Relaxed structures from a DFT study of pyridine adsorbed on Si(111), with one Cl on each top Si atom

They can include metastable forms and reference structures, such as a clean host or a free molecule. Learned potentials proposed many of the starting structures, and made any amorphous part.

A slab (C5Cl9H14NSi54), relaxed in r2SCAN+rVV10 with the first 27 atoms held:
83
Lattice="11.531 0 0 -5.7655 9.9862 0 0 0 32" pbc="T T F"
H 1.921 1.11 5
H 5.765 1.11 5
H 9.609 1.11 5
H 0 4.439 5
H 3.843 4.439 5
H 7.687 4.439 5
H -1.922 7.767 5
H 1.921 7.767 5
H 5.765 7.767 5
Si 1.922 1.11 6.495
Si 5.766 1.11 6.495
Si 9.609 1.11 6.495
Si 0 4.438 6.495
Si 3.844 4.438 6.495
Si 7.687 4.438 6.495
Si -1.922 7.767 6.495
Si 1.922 7.767 6.495
Si 5.766 7.767 6.495
Si 0 0 7.28
Si 3.844 0 7.28
Si 7.687 0 7.28
Si -1.922 3.329 7.28
Si 1.922 3.329 7.28
Si 5.766 3.329 7.28
Si -3.844 6.657 7.28
Si 0 6.657 7.28
Si 3.844 6.657 7.28
Si -1.921 3.328 9.629
Si 1.923 3.328 9.627
Si 5.768 3.327 9.627
Si -3.839 6.656 9.627
Si 0 6.657 9.628
Si 3.845 6.657 9.627
Si -5.764 9.985 9.629
Si -1.92 9.983 9.627
Si 1.923 9.985 9.629
Si 0.002 2.218 10.415
Si 3.845 2.216 10.408
Si 7.689 2.217 10.416
Si -1.919 5.545 10.419
Si 1.923 5.548 10.41
Si 5.77 5.548 10.408
Si -3.842 8.874 10.415
Si 0.002 8.875 10.417
Si 3.846 8.875 10.416
Si 0.001 2.219 12.77
Si 3.845 2.216 12.759
Si 7.689 2.216 12.772
Si -1.917 5.543 12.776
Si 1.921 5.546 12.762
Si 5.77 5.546 12.76
Si -3.841 8.871 12.77
Si 0.003 8.873 12.774
Si 3.844 8.873 12.773
Si 1.925 1.106 13.531
Si 5.765 1.107 13.537
Si 9.612 1.106 13.54
Si 3.847 4.436 13.517
Si 7.688 4.436 13.541
Si -1.919 7.763 13.543
Si 1.925 7.76 13.544
Si 5.767 7.761 13.539
Si 0.008 4.435 13.55
Cl 1.931 1.11 15.595
Cl 5.756 1.113 15.602
Cl 9.617 1.109 15.604
Cl 0.04 4.444 15.609
Cl 3.863 4.44 15.569
Cl 7.684 4.435 15.605
Cl 1.926 7.749 15.605
Cl -1.916 7.761 15.605
Cl 5.767 7.754 15.603
H 1.411 2.783 18.318
H 3.518 1.469 18.402
C 3.541 2.546 18.527
C 2.363 3.281 18.481
N 2.312 4.607 18.617
C 4.737 3.222 18.721
H 5.679 2.687 18.753
C 3.47 5.244 18.805
C 4.702 4.603 18.864
H 3.408 6.324 18.905
H 5.609 5.176 19.009

A slab (C5Cl9H14NSi54), relaxed in r2SCAN+rVV10 with the first 27 atoms held:
83
Lattice="11.531 0 0 -5.7655 9.9862 0 0 0 32" pbc="T T F"
H 1.921 1.11 5
H 5.765 1.11 5
H 9.609 1.11 5
H 0 4.439 5
H 3.843 4.439 5
H 7.687 4.439 5
H -1.922 7.767 5
H 1.921 7.767 5
H 5.765 7.767 5
Si 1.922 1.11 6.495
Si 5.766 1.11 6.495
Si 9.609 1.11 6.495
Si 0 4.438 6.495
Si 3.844 4.438 6.495
Si 7.687 4.438 6.495
Si -1.922 7.767 6.495
Si 1.922 7.767 6.495
Si 5.766 7.767 6.495
Si 0 0 7.28
Si 3.844 0 7.28
Si 7.687 0 7.28
Si -1.922 3.329 7.28
Si 1.922 3.329 7.28
Si 5.766 3.329 7.28
Si -3.844 6.657 7.28
Si 0 6.657 7.28
Si 3.844 6.657 7.28
Si 0 -0.001 9.627
Si 3.845 -0.001 9.628
Si 7.688 0 9.629
Si -1.923 3.329 9.628
Si 1.923 3.329 9.628
Si 5.769 3.328 9.628
Si -3.843 6.655 9.628
Si 0.001 6.657 9.63
Si 3.844 6.657 9.63
Si 0 2.219 10.41
Si 3.847 2.219 10.411
Si 7.69 2.217 10.421
Si -1.921 5.547 10.417
Si 1.923 5.547 10.417
Si 5.766 5.546 10.416
Si -3.843 8.874 10.41
Si 0.001 8.876 10.416
Si 3.845 8.876 10.416
Si -0.002 2.219 12.762
Si 3.846 2.218 12.763
Si 7.691 2.215 12.779
Si -1.92 5.546 12.774
Si 1.922 5.546 12.774
Si 5.766 5.544 12.771
Si -3.843 8.875 12.762
Si 0.001 8.875 12.773
Si 3.844 8.877 12.773
Si 1.922 1.109 13.522
Si 5.765 1.108 13.543
Si 0.002 4.434 13.544
Si 3.844 4.434 13.541
Si 7.689 4.436 13.544
Si -1.923 7.766 13.538
Si 1.924 7.766 13.542
Si 5.768 7.765 13.534
Si 9.616 1.108 13.552
Cl 1.925 1.118 15.576
Cl 5.756 1.107 15.608
Cl 9.648 1.111 15.611
Cl 0.002 4.424 15.606
Cl 3.844 4.429 15.606
Cl 7.69 4.436 15.607
Cl -1.931 7.775 15.603
Cl 1.925 7.769 15.606
Cl 5.777 7.768 15.598
H -3.916 7.99 18.39
H 5.451 9.21 18.399
C -3.935 9.064 18.527
C -5.146 9.748 18.532
N 0.517 1.083 18.686
H -1.8 9.296 18.685
C -2.764 9.791 18.691
C 1.651 1.767 18.843
C 2.911 1.18 18.852
H 3.797 1.791 18.976
H 1.546 2.842 18.962

A slab (C5Cl9H14NSi54), relaxed in r2SCAN+rVV10 with the first 27 atoms held:
83
Lattice="11.531 0 0 -5.7655 9.9862 0 0 0 32" pbc="T T F"
H 1.921 1.11 5
H 5.765 1.11 5
H 9.609 1.11 5
H 0 4.439 5
H 3.843 4.439 5
H 7.687 4.439 5
H -1.922 7.767 5
H 1.921 7.767 5
H 5.765 7.767 5
Si 1.922 1.11 6.495
Si 5.766 1.11 6.495
Si 9.609 1.11 6.495
Si 0 4.438 6.495
Si 3.844 4.438 6.495
Si 7.687 4.438 6.495
Si -1.922 7.767 6.495
Si 1.922 7.767 6.495
Si 5.766 7.767 6.495
Si 0 0 7.28
Si 3.844 0 7.28
Si 7.687 0 7.28
Si -1.922 3.329 7.28
Si 1.922 3.329 7.28
Si 5.766 3.329 7.28
Si -3.844 6.657 7.28
Si 0 6.657 7.28
Si 3.844 6.657 7.28
Si 0 0 9.628
Si 3.846 0 9.628
Si 7.691 0.001 9.628
Si -1.92 3.324 9.629
Si 1.923 3.328 9.63
Si 5.767 3.328 9.63
Si -3.842 6.656 9.628
Si 0.002 6.656 9.628
Si 3.845 6.657 9.63
Si 0.003 2.217 10.421
Si 3.846 2.218 10.417
Si 7.689 2.218 10.42
Si -1.919 5.543 10.409
Si 1.924 5.547 10.418
Si 5.768 5.547 10.418
Si -3.843 8.876 10.41
Si 0.005 8.877 10.409
Si 3.846 8.875 10.419
Si 0.006 2.217 12.779
Si 3.845 2.217 12.773
Si 7.688 2.218 12.779
Si -1.919 5.544 12.761
Si 1.925 5.547 12.774
Si 5.768 5.546 12.774
Si -3.842 8.878 12.763
Si 0.005 8.878 12.761
Si 3.847 8.875 12.777
Si 5.765 1.106 13.547
Si 9.612 1.109 13.546
Si 0.002 4.438 13.543
Si 3.847 4.436 13.544
Si 7.693 4.439 13.543
Si -1.917 7.765 13.516
Si 1.922 7.766 13.543
Si 5.773 7.766 13.542
Si 1.928 1.105 13.552
Cl 1.956 1.081 15.611
Cl 5.75 1.091 15.608
Cl 9.615 1.106 15.61
Cl -0.001 4.443 15.608
Cl 3.849 4.434 15.607
Cl 7.701 4.449 15.608
Cl -1.906 7.752 15.569
Cl 1.913 7.77 15.608
Cl 5.792 7.767 15.608
H -4.308 9.158 18.416
C -3.337 8.689 18.547
N -2.286 9.511 18.547
H 7.401 6.695 18.679
C -3.239 7.31 18.695
C -1.082 8.957 18.695
H -0.238 9.641 18.689
C -1.978 6.75 18.846
C -0.874 7.591 18.846
H -1.857 5.678 18.953
H 0.13 7.2 18.954

A slab (C5Cl9H14NSi54), relaxed in r2SCAN+rVV10 with the first 27 atoms held:
83
Lattice="11.531 0 0 -5.7655 9.9862 0 0 0 32" pbc="T T F"
H 1.921 1.11 5
H 5.765 1.11 5
H 9.609 1.11 5
H 0 4.439 5
H 3.843 4.439 5
H 7.687 4.439 5
H -1.922 7.767 5
H 1.921 7.767 5
H 5.765 7.767 5
Si 1.922 1.11 6.495
Si 5.766 1.11 6.495
Si 9.609 1.11 6.495
Si 0 4.438 6.495
Si 3.844 4.438 6.495
Si 7.687 4.438 6.495
Si -1.922 7.767 6.495
Si 1.922 7.767 6.495
Si 5.766 7.767 6.495
Si 0 0 7.28
Si 3.844 0 7.28
Si 7.687 0 7.28
Si -1.922 3.329 7.28
Si 1.922 3.329 7.28
Si 5.766 3.329 7.28
Si -3.844 6.657 7.28
Si 0 6.657 7.28
Si 3.844 6.657 7.28
Si 0.002 0.002 9.628
Si 3.842 0.001 9.628
Si 7.687 0.001 9.628
Si -1.922 3.328 9.63
Si 1.922 3.327 9.628
Si 5.766 3.328 9.63
Si -3.843 6.657 9.63
Si 0 6.657 9.628
Si 3.845 6.657 9.628
Si 0 2.219 10.42
Si 3.845 2.219 10.418
Si 7.688 2.218 10.417
Si -1.921 5.547 10.417
Si 1.923 5.546 10.41
Si 5.766 5.547 10.416
Si -3.843 8.876 10.418
Si -0.002 8.878 10.409
Si 3.847 8.878 10.409
Si -0.002 2.218 12.778
Si 3.846 2.218 12.775
Si 7.689 2.217 12.773
Si -1.921 5.547 12.774
Si 1.923 5.547 12.762
Si 5.767 5.547 12.771
Si -3.844 8.875 12.775
Si -0.001 8.878 12.761
Si 3.846 8.879 12.761
Si 1.922 1.109 13.543
Si 5.768 1.106 13.546
Si 9.608 1.105 13.549
Si 0.004 4.44 13.542
Si 3.843 4.439 13.539
Si 7.688 4.436 13.542
Si -1.918 7.767 13.541
Si 1.923 7.769 13.518
Si 5.762 7.766 13.54
Cl 1.923 1.108 15.607
Cl 5.776 1.097 15.607
Cl 9.595 1.087 15.609
Cl 7.689 4.436 15.605
Cl 0.013 4.451 15.607
Cl 3.837 4.451 15.603
Cl -1.911 7.768 15.605
Cl 1.916 7.779 15.57
Cl 5.747 7.765 15.604
H 4.395 6.215 18.499
H 2.227 4.963 18.581
C 2.247 6.045 18.64
C 3.45 6.737 18.594
H 4.344 8.695 18.626
C 3.42 8.124 18.663
H 0.106 6.278 18.788
C 1.07 6.771 18.755
C 1.149 8.157 18.816
N 2.297 8.836 18.771
H 0.245 8.754 18.898
